Relaxed structures: Pnma NiGe(001) on P63/mmc Ru(10-11)

3 cells of NiGe(001) on 4 of Ru(10-11), with [110] along [01-1-1]; the film is strained by +0.4% and −4.2% in the plane and +2.6% along its normal. The learned potential PET-MAD placed the film on the substrate, for up to three pairs of terminations. DFT then relaxed up to 6 Å on each side of the interface, with the rest of the substrate held and the rest of the film rigid, and the same atoms of each slab alone.

The interface (24 Ge, 24 Ni and 48 Ru atoms), relaxed in r2SCAN+rVV10:
96
Lattice="-4.0487 4.8653 0 -6.7479 -4.8653 0 0 0 35.84" pbc="T T F"
Ru -9.448 -0.173 6.545
Ru -6.749 -0.173 6.545
Ru -4.05 -0.173 6.545
Ru -1.351 -0.173 6.545
Ru -8.098 -2.393 6.83
Ru -5.398 -2.393 6.83
Ru -6.748 2.472 6.83
Ru -4.049 2.472 6.83
Ru -6.75 -3.947 8.501
Ru -8.1 0.918 8.501
Ru -5.4 0.918 8.501
Ru -2.701 0.918 8.501
Ru -9.447 -1.321 8.806
Ru -6.748 -1.321 8.806
Ru -4.049 -1.321 8.806
Ru -5.399 3.544 8.806
Ru -8.098 -2.808 10.555
Ru -5.399 -2.808 10.555
Ru -6.749 2.057 10.555
Ru -4.049 2.057 10.555
Ru -8.098 -0.189 10.892
Ru -5.399 -0.189 10.892
Ru -2.7 -0.189 10.892
Ru -4.049 4.677 10.892
Ru -6.748 -1.684 12.598
Ru -4.051 -1.676 12.583
Ru -5.395 3.178 12.589
Ru -2.695 3.182 12.581
Ru -9.435 0.937 12.924
Ru -6.75 0.93 12.931
Ru -4.04 0.933 12.926
Ru -1.35 0.929 12.915
Ru -2.703 -0.553 14.631
Ru -4.05 4.35 14.614
Ru -8.096 -0.555 14.68
Ru -5.386 -0.527 14.667
Ru -6.728 -2.791 14.99
Ru -3.998 -2.818 14.99
Ru -5.402 2.068 15.001
Ru -2.73 2.092 14.963
Ru -4.018 0.54 16.639
Ru -1.359 0.572 16.595
Ru -9.436 0.585 16.663
Ru -6.773 0.508 16.757
Ru -5.306 -1.719 16.917
Ru -4.012 3.2 16.911
Ru -8.141 -1.75 17.025
Ru -2.729 -1.647 17.003
Ge -5.223 1.734 18.444
Ge -6.916 -4.575 18.681
Ge -6.542 -1.128 18.83
Ni -4.237 -0.427 19.081
Ni -5.06 -3.268 19.203
Ni -3.234 2.995 19.282
Ni -1.699 -1.202 19.755
Ni -7.689 -2.702 19.976
Ni -6.648 0.834 20.015
Ge -2.814 0.912 20.408
Ge -8.618 -0.415 20.491
Ge -3.706 -2.071 20.63
Ge -6.067 -3.132 21.514
Ge -5.122 0.097 21.529
Ge -4.218 3.314 21.458
Ni -7.122 -0.995 22.223
Ni -1.274 0.56 22.182
Ni -6.178 2.229 22.244
Ni -9.586 -0.22 22.826
Ni -3.717 1.407 22.836
Ni -4.634 -1.853 22.87
Ge -8.522 -2.339 23.52
Ge -2.674 -0.701 23.544
Ge -7.629 0.911 23.546
Ge -6.161 -1.32 24.497
Ge -0.313 0.302 24.497
Ge -5.261 1.924 24.497
Ni -5.12 -3.435 25.203
Ni -4.22 -0.191 25.203
Ni -3.32 3.052 25.203
Ni -7.578 -2.626 25.82
Ni -1.73 -1.004 25.82
Ni -6.678 0.618 25.82
Ge -3.67 -2.143 26.489
Ge -8.619 -0.521 26.489
Ge -2.771 1.101 26.489
Ge -6.054 -3.12 27.52
Ge -5.154 0.124 27.52
Ge -4.255 3.367 27.52
Ni -7.08 -1.02 28.135
Ni -1.232 0.602 28.135
Ni -6.181 2.224 28.135
Ni -4.555 -1.836 28.704
Ni -9.504 -0.214 28.704
Ni -3.656 1.408 28.704
Ge -8.539 -2.294 29.343
Ge -2.69 -0.672 29.343
Ge -7.639 0.949 29.343

The strained slab of Pnma NiGe(001) alone (24 Ge and 24 Ni atoms), relaxed in r2SCAN+rVV10:
48
Lattice="-4.0487 4.8653 0 -6.7479 -4.8653 0 0 0 24" pbc="T T F"
Ge -6.721 -4.779 6.52
Ge -5.557 2.035 6.564
Ge -6.173 -1.325 6.814
Ni -5.088 -3.403 7.411
Ni -4.353 0.048 7.392
Ni -3.482 2.796 7.357
Ni -7.565 -2.917 7.823
Ni -1.635 -0.794 7.894
Ni -6.749 0.665 8.024
Ge -8.601 -0.699 8.328
Ge -3.605 -1.986 8.456
Ge -2.788 1.071 8.675
Ge -6.023 -3.146 9.534
Ge -5.199 0.12 9.617
Ge -4.251 3.362 9.552
Ni -7.145 -1.052 10.208
Ni -6.224 2.255 10.246
Ni -1.21 0.604 10.296
Ni -4.634 -1.842 10.884
Ni -9.568 -0.217 10.871
Ni -3.724 1.411 10.91
Ge -7.631 0.91 11.549
Ge -8.522 -2.315 11.582
Ge -2.681 -0.707 11.579
Ge -6.163 -1.325 12.534
Ge -0.315 0.297 12.534
Ge -5.264 1.918 12.534
Ni -5.122 -3.44 13.24
Ni -4.222 -0.196 13.24
Ni -3.323 3.047 13.24
Ni -7.581 -2.631 13.856
Ni -1.732 -1.009 13.856
Ni -6.681 0.613 13.856
Ge -3.673 -2.148 14.526
Ge -8.621 -0.526 14.526
Ge -2.773 1.095 14.526
Ge -6.056 -3.125 15.557
Ge -5.157 0.119 15.557
Ge -4.257 3.362 15.557
Ni -7.083 -1.025 16.172
Ni -1.234 0.597 16.172
Ni -6.183 2.218 16.172
Ni -4.558 -1.841 16.741
Ni -9.506 -0.219 16.741
Ni -3.658 1.403 16.741
Ge -8.541 -2.299 17.38
Ge -2.693 -0.678 17.38
Ge -7.641 0.944 17.38
